Relaxed crystal structures

Ga24TiGe5O48 (P2/m), relaxed in r2SCANh:
{"group": "P2/m", "cell": {"a": 9.385, "b": 8.993, "c": 10.264, "beta": 103.5}, "sites": [["Ga", "2m", 0.1799, 0, 0.4612], ["Ga", "2m", 0.3983, 0, 0.7572], ["Ga", "2n", 0.102, 0.5, 0.7425], ["Ga", "2n", 0.3205, 0.5, 0.0368], ["Ga", "4o", 0.104, 0.1672, 0.7395], ["Ga", "4o", 0.1795, 0.3334, 0.4624], ["Ga", "4o", 0.3222, 0.1678, 0.0365], ["Ga", "4o", 0.3975, 0.3336, 0.7577], ["Ti", "1a", 0, 0, 0], ["Ge", "1h", 0.5, 0.5, 0.5], ["Ge", "2i", 0, 0.3347, 0], ["Ge", "2l", 0.5, 0.1668, 0.5], ["O", "2m", 0.0576, 0, 0.8355], ["O", "2m", 0.1862, 0, 0.6437], ["O", "2m", 0.3692, 0, 0.4409], ["O", "2m", 0.4152, 0, 0.11], ["O", "2n", 0.0841, 0.5, 0.3897], ["O", "2n", 0.1313, 0.5, 0.0581], ["O", "2n", 0.3155, 0.5, 0.8537], ["O", "2n", 0.4446, 0.5, 0.6596], ["O", "4o", 0.0549, 0.3328, 0.8395], ["O", "4o", 0.0841, 0.1669, 0.3897], ["O", "4o", 0.1338, 0.172, 0.0583], ["O", "4o", 0.1838, 0.3335, 0.6454], ["O", "4o", 0.3171, 0.1666, 0.8536], ["O", "4o", 0.3687, 0.3335, 0.4415], ["O", "4o", 0.4174, 0.3342, 0.1098], ["O", "4o", 0.4455, 0.1671, 0.6599]]}

Ga24ZrGe5O48 (P2/m), relaxed in r2SCANh:
{"group": "P2/m", "cell": {"a": 9.409, "b": 9.035, "c": 10.305, "beta": 103.91}, "sites": [["Ga", "2m", 0.1802, 0, 0.4594], ["Ga", "2m", 0.3994, 0, 0.7553], ["Ga", "2n", 0.1016, 0.5, 0.7434], ["Ga", "2n", 0.3207, 0.5, 0.0353], ["Ga", "4o", 0.1063, 0.1687, 0.7362], ["Ga", "4o", 0.1796, 0.3337, 0.4621], ["Ga", "4o", 0.3258, 0.1701, 0.0347], ["Ga", "4o", 0.3976, 0.3341, 0.7565], ["Zr", "1a", 0, 0, 0], ["Ge", "1h", 0.5, 0.5, 0.5], ["Ge", "2i", 0, 0.3379, 0], ["Ge", "2l", 0.5, 0.1669, 0.5], ["O", "2m", 0.0613, 0, 0.8263], ["O", "2m", 0.1902, 0, 0.6411], ["O", "2m", 0.3694, 0, 0.4405], ["O", "2m", 0.4137, 0, 0.1089], ["O", "2n", 0.0839, 0.5, 0.3905], ["O", "2n", 0.1317, 0.5, 0.0574], ["O", "2n", 0.3143, 0.5, 0.8525], ["O", "2n", 0.445, 0.5, 0.6593], ["O", "4o", 0.0544, 0.3328, 0.8384], ["O", "4o", 0.0838, 0.1674, 0.391], ["O", "4o", 0.1395, 0.1823, 0.0598], ["O", "4o", 0.1844, 0.3338, 0.6448], ["O", "4o", 0.319, 0.1671, 0.8523], ["O", "4o", 0.3685, 0.3338, 0.4419], ["O", "4o", 0.4197, 0.336, 0.1086], ["O", "4o", 0.4475, 0.1677, 0.66]]}

Ga24Ge5O46(CO2) (P2/m), relaxed in r2SCANh:
{"group": "P2/m", "cell": {"a": 9.422, "b": 9.115, "c": 10.06, "beta": 103.66}, "sites": [["Ga", "2m", 0.1823, 0, 0.4575], ["Ga", "2m", 0.3946, 0, 0.7577], ["Ga", "2n", 0.0982, 0.5, 0.7324], ["Ga", "2n", 0.3205, 0.5, 0.037], ["Ga", "4o", 0.1032, 0.1652, 0.7416], ["Ga", "4o", 0.1841, 0.328, 0.4559], ["Ga", "4o", 0.3185, 0.167, 0.0512], ["Ga", "4o", 0.3901, 0.3191, 0.7687], ["Ge", "1a", 0, 0, 0], ["Ge", "2i", 0, 0.3342, 0], ["Ge", "2l", 0.5, 0.1671, 0.5], ["C", "1h", 0.5, 0.5, 0.5], ["O", "2m", 0.059, 0, 0.8428], ["O", "2m", 0.1864, 0, 0.6475], ["O", "2m", 0.3718, 0, 0.4428], ["O", "2m", 0.4149, 0, 0.1141], ["O", "2n", 0.0896, 0.5, 0.3921], ["O", "2n", 0.1324, 0.5, 0.0601], ["O", "2n", 0.3318, 0.5, 0.8498], ["O", "2n", 0.458, 0.5, 0.6011], ["O", "4o", 0.0612, 0.3358, 0.8404], ["O", "4o", 0.0761, 0.164, 0.3915], ["O", "4o", 0.1286, 0.1685, 0.0646], ["O", "4o", 0.1904, 0.3376, 0.6462], ["O", "4o", 0.3134, 0.1655, 0.8637], ["O", "4o", 0.3568, 0.2951, 0.4218], ["O", "4o", 0.4156, 0.3362, 0.1147], ["O", "4o", 0.4402, 0.1667, 0.6662]]}

Ga24SnGe5O48 (P2/m), relaxed in r2SCANh:
{"group": "P2/m", "cell": {"a": 9.398, "b": 9.024, "c": 10.288, "beta": 103.75}, "sites": [["Ga", "2m", 0.1797, 0, 0.4605], ["Ga", "2m", 0.3988, 0, 0.7561], ["Ga", "2n", 0.1021, 0.5, 0.7427], ["Ga", "2n", 0.3207, 0.5, 0.0356], ["Ga", "4o", 0.1052, 0.1687, 0.7378], ["Ga", "4o", 0.1796, 0.3336, 0.4622], ["Ga", "4o", 0.3245, 0.1692, 0.0354], ["Ga", "4o", 0.3978, 0.3339, 0.757], ["Sn", "1a", 0, 0, 0], ["Ge", "1h", 0.5, 0.5, 0.5], ["Ge", "2i", 0, 0.337, 0], ["Ge", "2l", 0.5, 0.1668, 0.5], ["O", "2m", 0.0598, 0, 0.8291], ["O", "2m", 0.188, 0, 0.6427], ["O", "2m", 0.3691, 0, 0.441], ["O", "2m", 0.4141, 0, 0.1093], ["O", "2n", 0.0839, 0.5, 0.3903], ["O", "2n", 0.1316, 0.5, 0.0578], ["O", "2n", 0.3152, 0.5, 0.8529], ["O", "2n", 0.4451, 0.5, 0.6594], ["O", "4o", 0.0551, 0.3333, 0.8389], ["O", "4o", 0.0838, 0.1673, 0.3908], ["O", "4o", 0.1377, 0.1794, 0.0607], ["O", "4o", 0.1844, 0.3338, 0.645], ["O", "4o", 0.3186, 0.1671, 0.8528], ["O", "4o", 0.3686, 0.3336, 0.4418], ["O", "4o", 0.4185, 0.3353, 0.1091], ["O", "4o", 0.4468, 0.1673, 0.66]]}

Ga24HfGe5O48 (P2/m), relaxed in r2SCANh:
{"group": "P2/m", "cell": {"a": 9.408, "b": 9.029, "c": 10.303, "beta": 103.87}, "sites": [["Ga", "2m", 0.1801, 0, 0.4595], ["Ga", "2m", 0.3993, 0, 0.7553], ["Ga", "2n", 0.1016, 0.5, 0.7433], ["Ga", "2n", 0.3207, 0.5, 0.0353], ["Ga", "4o", 0.106, 0.1685, 0.7364], ["Ga", "4o", 0.1797, 0.3337, 0.4623], ["Ga", "4o", 0.3256, 0.1698, 0.0348], ["Ga", "4o", 0.3976, 0.3341, 0.7567], ["Hf", "1a", 0, 0, 0], ["Ge", "1h", 0.5, 0.5, 0.5], ["Ge", "2i", 0, 0.3376, 0], ["Ge", "2l", 0.5, 0.1669, 0.5], ["O", "2m", 0.0606, 0, 0.8266], ["O", "2m", 0.1899, 0, 0.6413], ["O", "2m", 0.3694, 0, 0.4406], ["O", "2m", 0.4141, 0, 0.109], ["O", "2n", 0.0839, 0.5, 0.3904], ["O", "2n", 0.1317, 0.5, 0.0574], ["O", "2n", 0.3144, 0.5, 0.8526], ["O", "2n", 0.445, 0.5, 0.6593], ["O", "4o", 0.0544, 0.3328, 0.8386], ["O", "4o", 0.0838, 0.1674, 0.391], ["O", "4o", 0.139, 0.1806, 0.0596], ["O", "4o", 0.1843, 0.3338, 0.6449], ["O", "4o", 0.3189, 0.1671, 0.8524], ["O", "4o", 0.3685, 0.3338, 0.4419], ["O", "4o", 0.4194, 0.3358, 0.1088], ["O", "4o", 0.4474, 0.1677, 0.66]]}

Ga24Ge5SiO48 (P2/m), relaxed in r2SCANh:
{"group": "P2/m", "cell": {"a": 9.355, "b": 8.95, "c": 10.214, "beta": 103.03}, "sites": [["Ga", "2m", 0.1794, 0, 0.4614], ["Ga", "2m", 0.3975, 0, 0.7587], ["Ga", "2n", 0.1031, 0.5, 0.7406], ["Ga", "2n", 0.3205, 0.5, 0.0364], ["Ga", "4o", 0.1028, 0.1671, 0.741], ["Ga", "4o", 0.1819, 0.3348, 0.4613], ["Ga", "4o", 0.3206, 0.1668, 0.037], ["Ga", "4o", 0.3993, 0.3352, 0.756], ["Ge", "1a", 0, 0, 0], ["Ge", "2i", 0, 0.3334, 0], ["Ge", "2l", 0.5, 0.1688, 0.5], ["Si", "1h", 0.5, 0.5, 0.5], ["O", "2m", 0.0559, 0, 0.8399], ["O", "2m", 0.183, 0, 0.6448], ["O", "2m", 0.369, 0, 0.4409], ["O", "2m", 0.4156, 0, 0.1111], ["O", "2n", 0.0834, 0.5, 0.3885], ["O", "2n", 0.1313, 0.5, 0.0588], ["O", "2n", 0.3184, 0.5, 0.8529], ["O", "2n", 0.4477, 0.5, 0.6537], ["O", "4o", 0.0568, 0.3337, 0.8403], ["O", "4o", 0.0858, 0.1679, 0.3884], ["O", "4o", 0.1312, 0.1668, 0.059], ["O", "4o", 0.1849, 0.3336, 0.6448], ["O", "4o", 0.317, 0.1669, 0.8538], ["O", "4o", 0.3729, 0.3422, 0.4435], ["O", "4o", 0.4154, 0.3337, 0.1114], ["O", "4o", 0.4448, 0.167, 0.6591]]}

Ga24Ge5O46(CO2) (P1), no spin, relaxed in r2SCANh:
{"group": "P1", "cell": {"a": 9.409, "b": 9.129, "c": 9.958, "alpha": 89.93, "beta": 103.3, "gamma": 90.41}, "sites": [["Ga", "1a", 0.1823, 0, 0.4575], ["Ga", "1a", 0.8233, -0.0063, 0.5479], ["Ga", "1a", 0.3859, -0.0009, 0.7607], ["Ga", "1a", 0.5973, 0.0001, 0.242], ["Ga", "1a", 0.0938, 0.4995, 0.7354], ["Ga", "1a", 0.8854, 0.5004, 0.2664], ["Ga", "1a", 0.3133, 0.4975, 0.0378], ["Ga", "1a", 0.6718, 0.4993, 0.9627], ["Ga", "1a", 0.103, 0.1655, 0.7435], ["Ga", "1a", 0.0984, 0.8325, 0.7431], ["Ga", "1a", 0.8863, 0.1663, 0.261], ["Ga", "1a", 0.8889, 0.8354, 0.2601], ["Ga", "1a", 0.1641, 0.3354, 0.4548], ["Ga", "1a", 0.1739, 0.6732, 0.4552], ["Ga", "1a", 0.8115, 0.3245, 0.5522], ["Ga", "1a", 0.8049, 0.6643, 0.5481], ["Ga", "1a", 0.3127, 0.1669, 0.0462], ["Ga", "1a", 0.3109, 0.8317, 0.0548], ["Ga", "1a", 0.673, 0.1691, 0.9556], ["Ga", "1a", 0.6744, 0.8345, 0.9474], ["Ga", "1a", 0.3927, 0.3314, 0.7482], ["Ga", "1a", 0.3845, 0.6781, 0.769], ["Ga", "1a", 0.5926, 0.329, 0.253], ["Ga", "1a", 0.6016, 0.6789, 0.2324], ["Ge", "1a", -0.0072, 0.0008, 0.001], ["Ge", "1a", -0.0068, 0.3336, 0.002], ["Ge", "1a", -0.0072, 0.6657, 0.0021], ["Ge", "1a", 0.521, 0.1335, 0.518], ["Ge", "1a", 0.4939, 0.8111, 0.5014], ["C", "1a", 0.4467, 0.4346, 0.4738], ["O", "1a", 0.054, -0.0003, 0.8433], ["O", "1a", 0.9307, 0.0015, 0.1581], ["O", "1a", 0.1804, -0.0032, 0.6468], ["O", "1a", 0.8073, 0.0005, 0.3557], ["O", "1a", 0.3726, -0.0053, 0.4429], ["O", "1a", 0.6354, -0.022, 0.5697], ["O", "1a", 0.4067, 0.0004, 0.1152], ["O", "1a", 0.5787, 0.0021, 0.8838], ["O", "1a", 0.0726, 0.5044, 0.3916], ["O", "1a", 0.9045, 0.4965, 0.6133], ["O", "1a", 0.1253, 0.4992, 0.0632], ["O", "1a", 0.8611, 0.4992, 0.9412], ["O", "1a", 0.3251, 0.499, 0.8485], ["O", "1a", 0.6622, 0.4992, 0.1534], ["O", "1a", 0.4443, 0.4726, 0.5972], ["O", "1a", 0.5401, 0.4694, 0.4027], ["O", "1a", 0.0566, 0.3347, 0.8421], ["O", "1a", 0.0572, 0.6633, 0.8438], ["O", "1a", 0.9305, 0.3356, 0.1626], ["O", "1a", 0.9288, 0.6651, 0.1606], ["O", "1a", 0.0806, 0.1648, 0.3846], ["O", "1a", 0.0711, 0.8389, 0.3904], ["O", "1a", 0.9258, 0.1614, 0.6072], ["O", "1a", 0.9198, 0.8268, 0.6104], ["O", "1a", 0.1229, 0.1682, 0.0651], ["O", "1a", 0.1208, 0.832, 0.0678], ["O", "1a", 0.8632, 0.169, 0.9376], ["O", "1a", 0.8648, 0.832, 0.935], ["O", "1a", 0.1826, 0.3366, 0.644], ["O", "1a", 0.1836, 0.6613, 0.6466], ["O", "1a", 0.8018, 0.3343, 0.3601], ["O", "1a", 0.8004, 0.6631, 0.3563], ["O", "1a", 0.3113, 0.1686, 0.8582], ["O", "1a", 0.3078, 0.8338, 0.8654], ["O", "1a", 0.6736, 0.1688, 0.1437], ["O", "1a", 0.678, 0.8358, 0.1369], ["O", "1a", 0.3462, 0.3401, 0.4127], ["O", "1a", 0.3465, 0.6951, 0.4167], ["O", "1a", 0.648, 0.2698, 0.597], ["O", "1a", 0.634, 0.6912, 0.5854], ["O", "1a", 0.407, 0.3349, 0.1188], ["O", "1a", 0.408, 0.6624, 0.1154], ["O", "1a", 0.5778, 0.3356, 0.8819], ["O", "1a", 0.5778, 0.6638, 0.8871], ["O", "1a", 0.4222, 0.1619, 0.6521], ["O", "1a", 0.431, 0.8313, 0.6651], ["O", "1a", 0.5486, 0.1605, 0.3444], ["O", "1a", 0.5539, 0.8308, 0.3365]]}
